Relaxed crystal structures

Y3SbTe6 (C2/m), relaxed in r2SCAN+rVV10:
{"group": "C2/m", "cell": {"a": 7.514, "b": 12.995, "c": 7.527, "beta": 109.47}, "sites": [["Sb", "2b", 0, 0.5, 0], ["Y", "2c", 0, 0, 0.5], ["Y", "4h", 0, 0.6654, 0.5], ["Te", "4i", 0.251, 0, 0.246], ["Te", "8j", 0.2482, 0.3343, 0.2481]]}

GeSbTe3 (R-3), relaxed in r2SCAN+rVV10:
{"group": "R-3", "cell": {"a": 7.269, "c": 21.448}, "sites": [["Ge", "6c", 0, 0, 0.056], ["Sb", "6c", 0, 0, 0.3337], ["Te", "18f", 0.342, 0.0024, 0.0921]]}

NaSbTe2 (C2/c), relaxed in r2SCAN+rVV10:
{"group": "C2/c", "cell": {"a": 8.774, "b": 9.165, "c": 7.887, "beta": 125.47}, "sites": [["Na", "4e", 0, 0.6119, 0.25], ["Sb", "4e", 0, 0.1601, 0.25], ["Te", "8f", 0.2562, 0.3572, 0.2668]]}
